Relaxed structures: Pbcn Rh2S3(100) on C2/m Ga2O3(100)

1 cell of Rh2S3(100) on 2 of Ga2O3(100), with [010] along [001]; the film is strained by −1.1% and −3.0% in the plane and +1.6% along its normal. The learned potential PET-MAD placed the film on the substrate, for up to three pairs of terminations. DFT then relaxed up to 6 Å on each side of the interface, with the rest of the substrate held and the rest of the film rigid, and the same atoms of each slab alone.

The interface (32 Ga, 48 O, 24 Rh and 36 S atoms), relaxed in r2SCAN+rVV10:
140
Lattice="0 5.807 0 -6.0793 0 0 0 0 61.44" pbc="T T F"
O -4.562 1.219 6.619
O -1.522 1.219 6.619
O -4.56 4.522 6.637
O -1.52 4.522 6.637
Ga -3.042 5.777 6.896
Ga -0.002 5.777 6.896
Ga -4.56 2.866 7.497
Ga -1.52 2.866 7.497
O -3.04 2.854 8.559
O 0 2.854 8.559
O -3.04 5.8 8.787
O 0 5.8 8.787
Ga -4.559 5.769 9.801
Ga -1.52 5.769 9.801
Ga -3.042 2.958 10.507
Ga -0.002 2.958 10.507
O -4.561 4.153 10.642
O -1.522 4.153 10.642
O -4.561 1.573 10.712
O -1.521 1.573 10.712
O -3.04 2.749 12.531
O 0 2.749 12.531
O -3.04 0.141 12.619
O 0 0.141 12.619
Ga -4.559 1.353 12.699
Ga -1.52 1.353 12.699
Ga -3.04 4.341 13.507
Ga 0 4.341 13.507
O -4.559 4.299 14.545
O -1.52 4.299 14.545
O -4.559 1.485 14.629
O -1.52 1.485 14.629
Ga -3.04 1.442 15.668
Ga 0 1.442 15.668
Ga -4.559 4.431 16.476
Ga -1.52 4.431 16.476
O -3.04 3.035 16.644
O 0 3.035 16.644
O -3.04 5.643 16.555
O 0 5.643 16.555
O -4.559 4.206 18.472
O -1.52 4.206 18.472
O -4.559 1.599 18.56
O -1.52 1.599 18.56
Ga -3.04 2.811 18.64
Ga 0 2.811 18.64
Ga -4.559 5.799 19.448
Ga -1.52 5.799 19.448
O -3.04 5.756 20.487
O 0 5.756 20.487
O -3.04 2.943 20.57
O 0 2.943 20.57
Ga -4.559 2.9 21.609
Ga -1.52 2.9 21.609
Ga -3.04 0.081 22.417
Ga 0 0.081 22.417
O -4.559 1.293 22.497
O -1.52 1.293 22.497
O -4.559 4.492 22.585
O -1.52 4.492 22.585
O -3.04 5.672 24.407
O -0.004 5.662 24.403
O -3.045 3.095 24.472
O 0 3.087 24.486
Ga -4.562 4.288 24.602
Ga -1.521 4.283 24.601
Ga -3.048 1.484 25.318
Ga -0.007 1.464 25.321
O -4.566 1.429 26.329
O -1.529 1.451 26.329
O -4.558 4.404 26.555
O -1.519 4.371 26.555
Ga -6.077 4.385 27.614
Ga -3.038 4.371 27.614
Ga -4.57 1.445 28.227
Ga -1.53 1.492 28.227
O -0.04 0.274 28.348
O -3.079 2.666 28.325
O -3.007 0.188 28.577
O -6.048 2.752 28.555
S -1.871 3.717 30.707
S -4.909 5.008 30.708
Rh -5.831 2.99 31.121
Rh -2.792 5.738 31.118
S -0.998 1.132 31.906
S -4.038 1.788 31.907
Rh -5.318 0.004 32.905
Rh -2.279 2.917 32.906
S -0.079 3.705 33.287
S -3.118 5.025 33.285
S -0.072 0.809 34.944
S -3.115 2.113 34.946
Rh -2.261 0.029 35.328
Rh -5.304 2.897 35.328
S -0.965 4.072 36.248
S -3.984 4.656 36.255
Rh -5.713 0.011 37.174
Rh -2.675 2.896 37.177
S -1.837 0.795 37.561
S -4.891 2.127 37.56
S -1.838 3.7 39.248
S -4.891 5.032 39.247
Rh -5.714 2.917 39.634
Rh -2.679 5.801 39.633
S -0.965 1.171 40.561
S -3.987 1.755 40.556
Rh -5.319 0.01 41.484
Rh -2.272 2.932 41.485
S -0.062 3.7 41.871
S -3.113 5.032 41.872
S -0.061 0.796 43.559
S -3.111 2.128 43.555
Rh -2.272 0.028 43.943
Rh -5.317 2.913 43.947
S -0.965 4.072 44.867
S -3.984 4.656 44.874
Rh -5.713 0.011 45.793
Rh -2.675 2.896 45.796
S -1.837 0.795 46.18
S -4.891 2.127 46.179
S -1.838 3.7 47.867
S -4.891 5.032 47.866
Rh -5.714 2.917 48.253
Rh -2.679 5.801 48.252
S -0.965 1.171 49.18
S -3.987 1.755 49.175
Rh -2.267 2.931 50.105
Rh -5.314 5.805 50.105
S -0.065 3.703 50.489
S -3.109 5.029 50.49
S -0.089 0.83 52.113
S -3.127 2.1 52.113
Rh -2.271 0.023 52.534
Rh -5.311 2.905 52.536
S -1.001 4.022 53.507
S -4.038 4.711 53.511
Rh -5.823 0.101 54.259
Rh -2.778 2.825 54.258
S -1.882 0.799 54.798
S -4.917 2.123 54.799

The strained slab of Pbcn Rh2S3(100) alone (24 Rh and 36 S atoms), relaxed in r2SCAN+rVV10:
60
Lattice="0 5.807 0 -6.0793 0 0 0 0 38.4" pbc="T T F"
S -1.923 3.707 7.119
S -4.961 5.053 7.118
Rh -5.872 3.016 7.661
Rh -2.832 5.745 7.661
S -1.028 1.135 8.419
S -4.069 1.819 8.418
Rh -5.343 0.014 9.396
Rh -2.304 2.94 9.396
S -0.121 3.74 9.782
S -3.16 5.021 9.782
S -0.099 0.824 11.427
S -3.142 2.129 11.428
Rh -2.29 0.042 11.81
Rh -5.333 2.914 11.81
S -0.995 4.087 12.735
S -4.014 4.671 12.741
Rh -5.743 0.026 13.66
Rh -2.705 2.911 13.664
S -1.867 0.81 14.048
S -4.92 2.142 14.046
S -1.868 3.715 15.735
S -4.921 5.047 15.733
Rh -2.709 0.009 16.12
Rh -5.744 2.932 16.121
S -0.995 1.186 17.047
S -4.017 1.77 17.042
Rh -5.349 0.025 17.97
Rh -2.302 2.947 17.971
S -0.092 3.715 18.357
S -3.143 5.047 18.358
S -0.091 0.811 20.045
S -3.141 2.143 20.042
Rh -2.302 0.043 20.43
Rh -5.347 2.928 20.433
S -0.995 4.087 21.354
S -4.014 4.671 21.36
Rh -5.743 0.026 22.279
Rh -2.705 2.911 22.283
S -1.867 0.81 22.666
S -4.92 2.142 22.665
S -1.868 3.715 24.354
S -4.921 5.047 24.352
Rh -2.709 0.009 24.739
Rh -5.744 2.932 24.739
S -0.995 1.186 25.666
S -4.017 1.77 25.661
Rh -5.344 0.013 26.591
Rh -2.296 2.946 26.592
S -0.095 3.718 26.976
S -3.139 5.044 26.976
S -0.119 0.845 28.6
S -3.156 2.115 28.599
Rh -2.301 0.038 29.02
Rh -5.341 2.92 29.023
S -1.03 4.037 29.993
S -4.068 4.726 29.997
Rh -5.853 0.116 30.745
Rh -2.808 2.84 30.744
S -1.911 0.814 31.284
S -4.947 2.139 31.285
